Relaxed point defects in PdSe2 (C2/c)

Each is one defect in a periodic cell, named by the atoms that it adds and removes. Nearby atoms may have rearranged, and its site needn't be the most stable one. Unless it was free, the lattice is the bulk crystal's, which may come from another functional.

One Pd vacancy (Pd15Se32, charge -2), relaxed in r2SCAN:
47
Lattice="3.8404 -8.3653 -5.5053 -3.8404 -8.3653 5.5053 -10.9513 0 0.0024" pbc="T T T"
Se -4.542 -11.162 -3.059
Se 0.903 -9.033 -3.066
Se -4.528 -6.9 -3.101
Se 0.931 -4.873 -3.054
Pd -0.814 -11.509 -2.754
Pd -0.85 -7.31 -2.758
Pd -6.31 -9.446 -2.745
Pd -6.304 -5.212 -2.725
Se -8.037 -11.855 -2.451
Se -2.561 -9.765 -2.479
Se -8.034 -7.701 -2.458
Se -2.609 -5.597 -2.408
Se -6.377 -13.848 -0.355
Se -0.946 -16.142 -0.291
Se -0.912 -11.876 -0.296
Se -6.425 -9.776 -0.294
Se -0.971 -7.669 -0.306
Se -6.456 -5.592 -0.291
Se -0.992 -3.514 -0.306
Se -6.483 -1.391 -0.334
Pd -2.679 -13.597 0.011
Pd -8.186 -11.516 0.013
Pd -2.721 -9.403 -0.03
Pd -8.21 -7.327 -0.001
Pd -2.743 -5.247 0.024
Pd -8.231 -3.135 -0.018
Pd -2.789 -1.052 -0.012
Se -4.521 -15.239 0.287
Se -9.933 -13.261 0.33
Se -4.474 -11.134 0.305
Se -9.963 -9.06 0.287
Se -4.496 -6.98 0.301
Se -9.992 -4.873 0.29
Se -4.555 -2.775 0.293
Se -10.042 -0.805 0.35
Se -2.86 -9.052 2.402
Se -8.36 -11.164 2.453
Se -8.385 -6.951 2.455
Se -2.907 -4.888 2.473
Pd -10.114 -9.44 2.72
Pd -10.108 -5.205 2.741
Pd -4.654 -11.508 2.752
Pd -4.623 -7.34 2.754
Se -11.899 -11.853 3.048
Se -6.4 -9.778 3.052
Se -11.889 -7.751 3.097
Se -6.373 -5.616 3.064

One Pd vacancy (Pd15Se32, charge -1, atomic moments summing to 0.7 μB), relaxed in r2SCAN:
47
Lattice="3.8404 -8.3653 -5.5053 -3.8404 -8.3653 5.5053 -10.9513 0 0.0024" pbc="T T T"
Se -4.549 -11.16 -3.065
Se 0.911 -9.036 -3.062
Se -4.508 -6.891 -3.122
Se 0.927 -4.879 -3.057
Pd -0.814 -11.509 -2.754
Pd -6.326 -9.453 -2.761
Pd -0.847 -7.316 -2.761
Pd -6.288 -5.222 -2.737
Se -2.566 -9.772 -2.475
Se -8.043 -7.698 -2.457
Se -8.031 -11.854 -2.443
Se -2.601 -5.597 -2.416
Se -0.946 -16.127 -0.293
Se -6.422 -13.915 -0.34
Se -0.928 -11.879 -0.298
Se -6.426 -9.766 -0.301
Se -0.98 -7.673 -0.312
Se -6.446 -5.603 -0.301
Se -0.979 -3.5 -0.304
Se -6.479 -1.416 -0.326
Pd -2.692 -13.601 0.006
Pd -8.185 -11.501 0.011
Pd -2.731 -9.41 -0.026
Pd -8.209 -7.325 0
Pd -2.735 -5.242 0.019
Pd -8.23 -3.151 -0.015
Pd -2.777 -1.052 -0.009
Se -4.522 -15.256 0.29
Se -9.938 -13.234 0.321
Se -4.489 -11.15 0.301
Se -9.973 -9.049 0.296
Se -4.487 -6.977 0.308
Se -9.992 -4.883 0.298
Se -4.541 -2.774 0.295
Se -9.996 -0.736 0.337
Se -2.864 -9.055 2.409
Se -8.363 -11.14 2.451
Se -8.378 -6.951 2.457
Se -2.901 -4.879 2.468
Pd -10.132 -9.429 2.731
Pd -4.654 -11.509 2.751
Pd -4.618 -7.336 2.757
Pd -10.094 -5.194 2.759
Se -11.896 -11.876 3.052
Se -6.394 -9.771 3.052
Se -11.91 -7.758 3.118
Se -6.378 -5.616 3.058

One Se vacancy (Pd16Se31, charge +2), loosely relaxed in r2SCAN:
47
Lattice="3.8404 -8.3653 -5.5053 -3.8404 -8.3653 5.5053 -10.9513 0 0.0024" pbc="T T T"
Se 0.7 -9.296 -3.102
Se -4.564 -11.16 -3.045
Se -4.576 -6.977 -3.047
Se 0.938 -4.903 -3.037
Pd -0.818 -11.431 -2.782
Pd -6.333 -9.492 -2.793
Pd -0.798 -7.361 -2.785
Pd -6.329 -5.28 -2.706
Se -2.645 -9.756 -2.452
Se -8.02 -11.839 -2.442
Se -2.57 -5.616 -2.435
Se -6.485 -9.778 -0.381
Se -6.454 -13.952 -0.331
Se -0.944 -11.798 -0.264
Se -0.95 -7.707 -0.339
Se -6.391 -5.63 -0.265
Se -0.957 -3.483 -0.322
Se -6.476 -1.398 -0.328
Se -1.034 -16.051 -0.205
Pd -8.221 -15.669 -0.002
Pd -2.734 -13.511 0.025
Pd -8.209 -11.505 0.019
Pd -2.731 -9.421 0.009
Pd -2.71 -5.208 0.009
Pd -8.246 -3.121 0.002
Pd -2.804 -1.105 -0.034
Pd -8.076 -7.351 0.07
Se -4.553 -2.805 0.241
Se -4.485 -15.287 0.274
Se -9.976 -13.224 0.35
Se -4.477 -11.14 0.321
Se -9.925 -9.009 0.296
Se -9.971 -4.873 0.269
Se -9.99 -0.653 0.309
Se -4.429 -6.947 0.367
Se -8.354 -6.878 2.426
Se -2.88 -4.812 2.446
Se -8.369 -11.115 2.454
Se -2.914 -9.061 2.47
Pd -4.652 -11.518 2.748
Pd -10.112 -9.362 2.745
Pd -10.126 -5.223 2.719
Pd -4.616 -7.291 2.821
Se -6.39 -9.768 3.026
Se -11.885 -11.895 3.086
Se -11.918 -7.672 3.053
Se -6.288 -5.471 3.097

One Se vacancy (Pd16Se31, charge -2), relaxed in r2SCAN:
47
Lattice="3.8404 -8.3653 -5.5053 -3.8404 -8.3653 5.5053 -10.9513 0 0.0024" pbc="T T T"
Se 1.179 -8.906 -3.077
Se -4.603 -11.016 -3.002
Se -4.597 -7.035 -3.047
Se 0.998 -4.959 -3.002
Pd -0.802 -11.473 -2.756
Pd -6.493 -9.394 -2.842
Pd -0.726 -7.308 -2.766
Pd -6.31 -5.301 -2.717
Se -8.087 -11.818 -2.467
Se -2.562 -9.722 -2.447
Se -2.584 -5.665 -2.449
Se -6.7 -9.574 -0.423
Se -1.056 -15.946 -0.296
Se -6.487 -13.952 -0.262
Se -0.965 -11.87 -0.303
Se -0.931 -7.662 -0.317
Se -6.465 -5.767 -0.322
Se -0.972 -3.539 -0.327
Se -6.453 -1.384 -0.303
Pd -8.244 -15.694 -0.005
Pd -2.757 -13.55 0.004
Pd -8.25 -11.467 -0.017
Pd -2.685 -9.405 0.014
Pd -2.726 -5.269 -0.004
Pd -2.743 -1.033 -0.021
Pd -8.155 -7.506 0.062
Pd -8.226 -3.088 0.058
Se -4.469 -15.331 0.289
Se -9.942 -13.258 0.338
Se -4.347 -11.201 0.309
Se -9.993 -9.142 0.294
Se -4.449 -7.022 0.304
Se -4.48 -2.763 0.312
Se -10.023 -0.659 0.27
Se -9.937 -4.865 0.37
Se -8.351 -11.133 2.439
Se -2.93 -4.877 2.446
Se -2.919 -9.049 2.473
Se -8.416 -6.876 2.459
Pd -4.572 -11.567 2.739
Pd -10.134 -9.42 2.749
Pd -4.669 -7.263 2.764
Pd -10.17 -5.185 2.815
Se -6.375 -9.805 3.007
Se -6.425 -5.494 3.043
Se -11.85 -11.887 3.117
Se -11.899 -7.7 3.053

One interstitial Pd atom (Pd17Se32, charge +2), relaxed in r2SCAN:
49
Lattice="3.8404 -8.3653 -5.5053 -3.8404 -8.3653 5.5053 -10.9513 0 0.0024" pbc="T T T"
Se -4.536 -6.907 -3.076
Se 0.939 -4.817 -3.081
Se -4.532 -11.094 -3.046
Se 1.019 -8.92 -3.03
Pd -0.828 -11.506 -2.775
Pd -6.257 -9.314 -2.727
Pd -0.827 -7.267 -2.714
Pd -6.28 -5.164 -2.737
Se -2.547 -9.749 -2.458
Se -2.597 -5.589 -2.452
Se -8.085 -12.158 -2.389
Se -7.953 -7.522 -2.432
Se -6.449 -13.982 -0.364
Se -0.963 -15.893 -0.323
Se -0.982 -11.824 -0.329
Se -6.459 -9.768 -0.294
Se -0.969 -7.688 -0.285
Se -6.416 -5.56 -0.293
Se -0.92 -3.746 -0.341
Se -6.464 -1.392 -0.329
Pd -2.856 -0.76 -0.05
Pd -8.208 -15.676 -0.014
Pd -2.739 -13.542 -0.028
Pd -8.188 -11.531 0.008
Pd -2.727 -9.411 0.001
Pd -8.175 -7.285 0.022
Pd -2.753 -5.362 0.009
Pd -8.194 -3.129 0.016
Se -4.473 -15.273 0.344
Se -9.999 -13.211 0.331
Se -4.508 -11.104 0.326
Se -9.938 -9.06 0.279
Se -4.535 -7.03 0.266
Se -9.82 -4.984 0.29
Se -4.488 -2.659 0.298
Se -9.995 -0.635 0.31
Pd -1.295 -2.182 1.403
Se -8.349 -11.123 2.448
Se -2.915 -9.053 2.445
Se -8.308 -7.021 2.477
Se -3.051 -5.043 2.472
Pd -10.138 -9.444 2.723
Pd -4.659 -7.29 2.731
Pd -10.073 -5.348 2.708
Pd -4.64 -11.438 2.769
Se -6.377 -9.669 3.033
Se -11.887 -7.718 3.043
Se -6.422 -5.553 3.024
Se -11.878 -11.824 3.067

One interstitial Pd atom (Pd17Se32, charge +4), loosely relaxed in r2SCAN:
49
Lattice="3.8404 -8.3653 -5.5053 -3.8404 -8.3653 5.5053 -10.9513 0 0.0024" pbc="T T T"
Se 0.966 -8.938 -3.099
Se -4.63 -6.906 -3.06
Se 0.933 -4.894 -3.099
Se -4.459 -11.194 -3.038
Pd -0.809 -7.269 -2.773
Pd -6.327 -5.114 -2.819
Pd -0.72 -11.296 -2.723
Pd -6.204 -9.448 -2.7
Se -7.896 -11.672 -2.444
Se -2.567 -9.688 -2.446
Se -7.948 -7.692 -2.438
Se -2.607 -5.643 -2.389
Se -6.843 -5.339 -0.39
Se -0.842 -16.185 -0.29
Se -6.483 -13.868 -0.297
Se -1.008 -11.868 -0.333
Se -0.917 -7.674 -0.335
Se -1.046 -3.525 -0.325
Se -6.494 -1.339 -0.307
Se -6.409 -9.745 -0.243
Pd -8.25 -3.137 -0.052
Pd -8.197 -15.642 0.004
Pd -2.752 -13.619 -0.037
Pd -8.191 -11.436 0
Pd -2.699 -9.377 0.027
Pd -8.274 -7.322 -0.028
Pd -2.674 -1.028 0.004
Pd -2.65 -5.381 0.075
Se -9.962 -13.161 0.246
Se -4.562 -15.275 0.294
Se -4.479 -11.127 0.311
Se -9.958 -9.097 0.269
Se -4.338 -7.231 0.33
Se -10.066 -4.835 0.301
Se -4.518 -2.616 0.309
Se -9.829 -0.745 0.351
Pd -5.15 -5.093 1.331
Se -8.446 -11.138 2.436
Se -8.586 -7.045 2.389
Se -2.745 -9.141 2.496
Se -2.838 -4.776 2.49
Pd -4.693 -11.59 2.725
Pd -10.113 -9.339 2.749
Pd -4.632 -7.654 2.768
Pd -10.144 -5.152 2.757
Se -11.933 -11.774 2.968
Se -6.38 -9.844 3.074
Se -11.877 -7.61 3.05
Se -6.468 -6.004 3.132

One interstitial Pd atom (Pd17Se32, charge -2), relaxed in r2SCAN:
49
Lattice="3.8404 -8.3653 -5.5053 -3.8404 -8.3653 5.5053 -10.9513 0 0.0024" pbc="T T T"
Se 0.943 -9.05 -3.058
Se -4.566 -6.994 -3.073
Se -4.549 -11.104 -3.03
Se 0.907 -4.839 -2.982
Pd -6.321 -9.387 -2.764
Pd -0.83 -11.414 -2.743
Pd -0.809 -7.308 -2.743
Pd -6.288 -5.239 -2.734
Se -7.944 -11.862 -2.45
Se -2.596 -9.708 -2.459
Se -8.048 -7.645 -2.46
Se -2.632 -5.591 -2.503
Se -0.98 -15.974 -0.302
Se -0.999 -11.832 -0.299
Se -6.515 -9.703 -0.306
Se -0.976 -7.778 -0.349
Se -6.445 -5.637 -0.284
Se -1.241 -3.459 -0.315
Se -6.549 -1.233 -0.321
Se -6.484 -13.922 -0.226
Pd -3.143 -5.044 -0.114
Pd -8.238 -15.668 -0.021
Pd -2.734 -13.564 0.04
Pd -8.19 -11.496 0.008
Pd -2.745 -9.444 0.009
Pd -8.201 -7.364 0.026
Pd -8.184 -3.045 0.012
Pd -2.713 -0.992 -0.026
Se -4.442 -15.336 0.34
Se -9.935 -13.248 0.324
Se -4.479 -11.175 0.319
Se -9.908 -9.147 0.277
Se -4.515 -7.051 0.279
Se -4.512 -2.665 0.31
Se -9.975 -0.686 0.285
Se -9.556 -5.05 0.352
Pd -0.88 -5.705 1.02
Se -8.402 -11.121 2.481
Se -2.89 -9.048 2.458
Se -2.968 -4.848 2.465
Se -8.291 -7.053 2.574
Pd -10.158 -9.381 2.732
Pd -4.719 -11.487 2.765
Pd -4.617 -7.302 2.751
Pd -9.91 -5.221 2.876
Se -6.41 -9.717 3.01
Se -11.875 -7.615 2.996
Se -11.877 -11.842 3.07
Se -6.381 -5.591 3.083

One interstitial Pd atom (Pd17Se32, charge +1, atomic moments summing to 0.8 μB), loosely relaxed in r2SCAN:
49
Lattice="3.8404 -8.3653 -5.5053 -3.8404 -8.3653 5.5053 -10.9513 0 0.0024" pbc="T T T"
Se -4.544 -6.924 -3.073
Se 0.956 -4.838 -3.077
Se -4.538 -11.086 -3.043
Se 0.996 -8.961 -2.998
Pd -0.829 -11.497 -2.775
Pd -6.251 -9.299 -2.719
Pd -0.817 -7.278 -2.737
Pd -6.289 -5.185 -2.74
Se -2.555 -9.739 -2.458
Se -2.599 -5.593 -2.462
Se -8.077 -12.132 -2.385
Se -7.979 -7.544 -2.42
Se -6.446 -13.963 -0.358
Se -0.913 -3.737 -0.358
Se -0.98 -15.907 -0.326
Se -0.978 -11.811 -0.329
Se -6.467 -9.768 -0.291
Se -0.958 -7.69 -0.299
Se -6.421 -5.565 -0.294
Se -6.471 -1.384 -0.317
Pd -2.878 -0.767 -0.06
Pd -8.213 -15.663 -0.019
Pd -2.73 -13.532 -0.028
Pd -8.211 -11.522 0.015
Pd -2.727 -9.403 0.001
Pd -8.174 -7.292 0.031
Pd -2.743 -5.35 0
Pd -8.207 -3.118 0.014
Se -4.457 -15.269 0.331
Se -9.998 -13.219 0.328
Se -4.496 -11.111 0.318
Se -9.925 -9.065 0.3
Se -4.527 -7.022 0.27
Se -9.81 -4.994 0.285
Se -4.484 -2.665 0.298
Se -9.985 -0.635 0.309
Pd -1.241 -2.152 1.382
Se -8.365 -11.126 2.461
Se -2.924 -9.051 2.452
Se -8.31 -7.02 2.485
Se -3.036 -5.021 2.468
Pd -10.141 -9.432 2.741
Pd -4.667 -7.289 2.731
Pd -10.075 -5.352 2.711
Pd -4.627 -11.468 2.752
Se -6.384 -9.707 3.034
Se -11.895 -7.701 3.038
Se -6.422 -5.545 3.027
Se -11.882 -11.825 3.064

One interstitial Pd atom (Pd17Se32, charge +3, atomic moments summing to 0.8 μB), loosely relaxed in r2SCAN:
49
Lattice="3.8404 -8.3653 -5.5053 -3.8404 -8.3653 5.5053 -10.9513 0 0.0024" pbc="T T T"
Se 0.952 -8.966 -3.097
Se 0.933 -4.895 -3.087
Se -4.475 -11.184 -3.04
Se -4.597 -6.922 -3.047
Pd -0.818 -7.282 -2.77
Pd -6.31 -5.137 -2.822
Pd -0.715 -11.306 -2.711
Pd -6.235 -9.45 -2.705
Se -2.577 -9.694 -2.451
Se -7.989 -7.706 -2.455
Se -7.941 -11.709 -2.448
Se -2.601 -5.622 -2.405
Se -6.834 -5.386 -0.424
Se -0.843 -16.149 -0.272
Se -6.48 -13.895 -0.3
Se -0.996 -11.857 -0.318
Se -6.426 -9.749 -0.258
Se -0.932 -7.669 -0.329
Se -1.041 -3.512 -0.32
Se -6.491 -1.339 -0.312
Pd -8.203 -15.663 0.011
Pd -2.75 -13.596 -0.029
Pd -8.193 -11.45 0.007
Pd -2.715 -9.37 0.018
Pd -8.287 -7.334 -0.046
Pd -8.217 -3.153 -0.048
Pd -2.682 -1.007 -0.008
Pd -2.658 -5.369 0.067
Se -4.538 -15.275 0.299
Se -9.962 -13.179 0.256
Se -4.484 -11.121 0.31
Se -9.976 -9.108 0.279
Se -4.365 -7.198 0.34
Se -10.056 -4.821 0.302
Se -4.507 -2.603 0.312
Se -9.861 -0.743 0.355
Pd -5.171 -5.034 1.308
Se -8.549 -7.032 2.382
Se -8.399 -11.126 2.453
Se -2.756 -9.149 2.492
Se -2.851 -4.829 2.505
Pd -4.67 -11.552 2.734
Pd -10.105 -9.356 2.75
Pd -4.584 -7.61 2.788
Pd -10.154 -5.168 2.753
Se -11.921 -11.799 2.964
Se -6.369 -9.799 3.055
Se -11.871 -7.636 3.053
Se -6.443 -5.98 3.128

One interstitial Se atom (Pd16Se33, charge +2), loosely relaxed in r2SCAN:
49
Lattice="3.8404 -8.3653 -5.5053 -3.8404 -8.3653 5.5053 -10.9513 0 0.0024" pbc="T T T"
Se 0.918 -9.015 -3.09
Se -4.495 -6.961 -3.103
Se 0.958 -4.863 -3.058
Se -4.581 -11.054 -3.034
Pd -0.692 -11.257 -2.759
Pd -6.284 -5.274 -2.797
Pd -6.272 -9.359 -2.711
Pd -0.821 -7.275 -2.746
Se -7.963 -11.819 -2.458
Se -2.568 -9.614 -2.461
Se -2.573 -5.555 -2.452
Se -8.056 -7.67 -2.387
Se -6.422 -5.958 -0.415
Se -0.811 -16.05 -0.302
Se -6.45 -13.924 -0.333
Se -0.982 -11.808 -0.306
Se -6.39 -9.8 -0.291
Se -0.969 -7.667 -0.312
Se -0.949 -3.503 -0.322
Se -6.429 -1.315 -0.328
Pd -2.647 -0.952 -0.06
Pd -8.16 -15.703 -0.032
Pd -2.723 -13.578 -0.002
Pd -8.173 -11.49 0.009
Pd -2.7 -9.422 0.003
Pd -8.277 -7.488 0.046
Pd -2.712 -5.227 0.008
Pd -8.18 -3.095 0.005
Se -4.356 -2.615 0.198
Se -4.506 -15.294 0.326
Se -9.957 -13.175 0.284
Se -4.449 -11.172 0.291
Se -10.031 -9.17 0.25
Se -4.346 -7.132 0.273
Se -9.941 -4.838 0.288
Se -9.893 -0.709 0.341
Se -6.124 -4.36 1.633
Se -8.367 -11.132 2.451
Se -2.828 -9.177 2.468
Se -8.63 -7.215 2.461
Se -2.826 -4.771 2.454
Pd -4.627 -11.523 2.738
Pd -10.146 -9.405 2.717
Pd -4.581 -7.497 2.732
Pd -10.116 -5.239 2.728
Se -6.369 -9.776 3.007
Se -11.92 -7.686 3.018
Se -11.814 -11.859 3.055
Se -6.478 -6.049 3.197

One interstitial Se atom (Pd16Se33, charge +4), relaxed in r2SCAN:
49
Lattice="3.8404 -8.3653 -5.5053 -3.8404 -8.3653 5.5053 -10.9513 0 0.0024" pbc="T T T"
Se -4.472 -11.046 -3.103
Se 0.952 -8.999 -3.104
Se -4.62 -6.973 -3.069
Se 0.955 -4.84 -3.059
Pd -0.807 -7.287 -2.769
Pd -6.298 -5.185 -2.795
Pd -0.701 -11.462 -2.745
Pd -6.249 -9.302 -2.716
Se -8.063 -7.613 -2.456
Se -7.784 -11.401 -2.441
Se -2.465 -9.77 -2.431
Se -2.546 -5.57 -2.409
Se -0.934 -7.87 -0.367
Se -1.003 -15.978 -0.319
Se -6.493 -13.878 -0.283
Se -0.933 -11.862 -0.327
Se -6.409 -9.653 -0.252
Se -6.486 -5.565 -0.35
Se -1.032 -3.473 -0.314
Se -6.304 -1.378 -0.313
Pd -8.124 -3.014 -0.07
Pd -8.258 -15.663 -0.002
Pd -2.739 -13.55 -0.009
Pd -8.14 -11.396 0.008
Pd -2.731 -9.518 0.004
Pd -8.237 -7.283 -0.01
Pd -2.855 -5.316 0.031
Pd -2.701 -1.013 -0.032
Se -4.62 -7.039 0.21
Se -9.866 -4.663 0.212
Se -4.534 -15.215 0.297
Se -9.91 -13.161 0.269
Se -4.52 -11.186 0.27
Se -9.894 -9.126 0.276
Se -4.415 -2.753 0.294
Se -10.021 -0.639 0.311
Se -11.936 -6.009 1.844
Se -3.158 -9.28 2.417
Se -8.414 -6.888 2.446
Se -8.367 -11.178 2.454
Se -3.275 -5.186 2.521
Pd -4.697 -11.512 2.733
Pd -10.104 -9.472 2.725
Pd -4.75 -7.365 2.706
Pd -9.989 -4.92 2.771
Se -11.853 -11.8 2.997
Se -6.432 -9.745 3.019
Se -6.458 -5.562 3.038
Se -12.028 -8.029 3.197

Pd in place of one Se atom (Pd17Se31, charge -2), relaxed in r2SCAN:
48
Lattice="3.8404 -8.3653 -5.5053 -3.8404 -8.3653 5.5053 -10.9513 0 0.0024" pbc="T T T"
Se -4.58 -11.097 -3.006
Se 1.078 -8.922 -3.046
Se -4.58 -7.044 -3.048
Se 1.029 -5.002 -3.04
Pd -0.83 -11.524 -2.767
Pd -6.368 -9.346 -2.782
Pd -0.779 -7.296 -2.755
Pd -8.129 -7.296 -2.702
Pd -6.271 -5.268 -2.716
Se -8.045 -11.831 -2.479
Se -2.574 -9.774 -2.445
Se -2.593 -5.627 -2.449
Se -6.638 -9.576 -0.363
Se -6.495 -13.954 -0.293
Se -0.993 -11.874 -0.319
Se -0.99 -7.668 -0.309
Se -6.469 -5.692 -0.318
Se -0.986 -3.545 -0.32
Se -6.474 -1.393 -0.31
Se -1.013 -15.984 -0.241
Pd -8.229 -15.705 -0.008
Pd -2.746 -13.601 -0.021
Pd -8.227 -11.455 -0.03
Pd -2.712 -9.432 0.02
Pd -8.196 -7.391 -0.012
Pd -2.739 -5.265 0.006
Pd -8.215 -3.135 0.034
Pd -2.74 -1.031 0.012
Se -4.483 -15.344 0.296
Se -9.92 -13.252 0.314
Se -4.425 -11.182 0.33
Se -9.987 -9.09 0.276
Se -4.454 -7.03 0.32
Se -9.924 -4.911 0.34
Se -4.471 -2.777 0.314
Se -9.959 -0.702 0.309
Se -8.352 -11.117 2.424
Se -8.398 -6.963 2.449
Se -2.919 -9.075 2.485
Se -2.908 -4.881 2.46
Pd -10.128 -9.396 2.74
Pd -4.621 -11.559 2.759
Pd -4.659 -7.3 2.78
Pd -10.149 -5.234 2.78
Se -6.381 -9.8 3.043
Se -11.905 -7.694 3.044
Se -6.436 -5.572 3.044
Se -11.84 -11.864 3.081
